Relaxed surfaces of PrFeS2O (Pbcm)

Miller indices refer to the conventional cell with roughly a = 5.5 Å, b = 11.3 Å, c = 5.7 Å. A slab's termination, or an adsorbate's site, needn't be the most stable one. Unless it was free, the lattice is the bulk crystal's, which may come from another functional.

A (101) slab (12 Fe, 12 O, 12 Pr and 24 S atoms, net moment 0.1 μB), relaxed in r2SCAN with the first 20 atoms held:
60
Lattice="8.0079 0 0 0 11.3359 0 0 0 26.795" pbc="T T F"
S 5.606 0.181 11.78
Pr 1.583 4.412 11.797
O 3.488 2.834 11.89
S 1.358 7.392 12.012
Fe 5.022 3.848 12.337
Fe 4.896 9.516 12.458
S 0.552 1.724 12.783
O 6.43 8.502 12.905
S 4.312 5.849 13.015
Pr 0.326 10.08 12.998
Pr 3.493 1.256 13.797
S 7.516 5.487 13.78
O 5.398 2.834 13.89
S 3.268 9.612 14.012
Fe 6.932 1.82 14.337
Fe 6.806 7.488 14.458
S 2.461 3.944 14.783
O 0.332 8.502 14.905
Pr 2.236 6.924 14.998
S 6.222 11.155 15.015
S 1.476 11.087 7.579
O 7.809 3.184 7.944
Pr 5.852 4.173 8.144
S 5.819 7.041 8.123
S 7.911 6.827 8.208
Fe 0.93 9.146 8.462
S 4.896 1.591 8.599
Fe 1.302 4.095 8.574
O 2.567 8.509 8.977
S 3.08 5.337 9.347
Pr 4.205 10.206 9.263
Pr 7.89 1.244 9.561
O 1.628 2.768 9.893
S 7.305 9.701 9.946
Fe 3.259 1.833 10.277
Fe 2.962 7.404 10.389
S 6.703 4.118 10.779
O 4.482 8.428 10.937
Pr 6.538 7.066 11.003
S 2.339 11.195 11.061
Pr 5.293 4.31 15.755
O 7.321 2.885 15.869
S 5.171 7.239 15.997
S 1.471 0.185 16.051
Fe 0.936 3.79 16.548
Fe 0.616 9.452 16.553
S 4.405 1.665 16.804
O 2.215 8.473 16.888
Pr 4.053 9.921 17.167
S 0.83 5.916 17.464
Pr 7.15 1.26 17.582
Fe 2.431 1.429 17.876
O 1.009 2.602 18.003
Fe 2.709 7.07 18.18
S 6.992 9.731 18.184
S 3.916 4.773 18.392
S 5.961 4.261 18.637
Pr 6.068 7.072 18.637
O 4.141 8.127 18.785
S 2.705 11.217 19.335

A (111) slab (12 Fe, 12 O, 12 Pr and 24 S atoms, net moment 1.5 μB), relaxed in r2SCAN with the first 22 atoms held:
60
Lattice="8.0079 0 0 -3.8198 12.0208 0 0 0 26.5589" pbc="T T F"
Pr 0.695 11.635 11.235
O -0.332 3.839 11.552
Fe -0.834 8.704 11.749
S 4.74 2.496 12.024
Pr 5.771 5.359 11.989
S 3.636 10.856 12.036
Pr 2.605 7.993 12.071
Fe 1.202 4.647 12.311
O 0.7 9.512 12.508
Pr -0.326 1.717 12.825
S -2.461 8.097 13.183
O 1.578 3.174 13.438
Fe 3.112 2.069 13.522
S -1.418 11.977 13.495
S 0.492 6.308 13.616
S 3.696 5.712 14.216
S 5.606 0.044 14.337
Fe 1.076 9.952 14.31
O 2.61 8.847 14.394
S 6.649 3.924 14.649
Pr 4.514 10.304 15.007
O 3.488 2.509 15.324
S 4.788 7.87 7.329
S 0.96 3.858 7.89
O 3.974 4.961 7.893
Pr 2.2 6.229 8.231
S 3.91 0.258 8.335
Fe 3.713 9.517 8.419
Pr -1.069 9.517 8.497
Fe 5.477 5.918 8.604
O -3.008 10.766 8.709
S 5.837 0.873 8.941
Pr 3.797 3.058 9.178
S 1.743 9.003 9.331
Fe -0.415 3.524 9.652
O 5.831 4.346 9.689
S -0.886 7.074 9.997
S 1.26 1.595 10.421
Fe -2.81 11.395 10.456
O -1.207 10.327 10.648
S 2.878 5.423 10.86
Fe 3.007 7.405 15.551
Pr 1.726 4.08 15.763
Pr -1.528 6.972 15.845
S -0.536 9.679 15.826
S 0.492 1.083 15.889
O 4.534 8.25 16.256
Fe 5.023 3.043 16.365
Pr 3.233 0.463 16.616
S -1.022 4.283 16.723
S 1.39 6.759 16.978
O 5.284 1.443 17.239
Fe 6.82 0.45 17.281
S 3.812 4.27 17.886
S 2.953 10.299 17.879
O -1.558 7.809 18.046
Fe -2.918 9.221 17.978
S 2.341 2.87 18.284
Pr 0.309 8.921 18.469
S -1.54 10.922 18.858
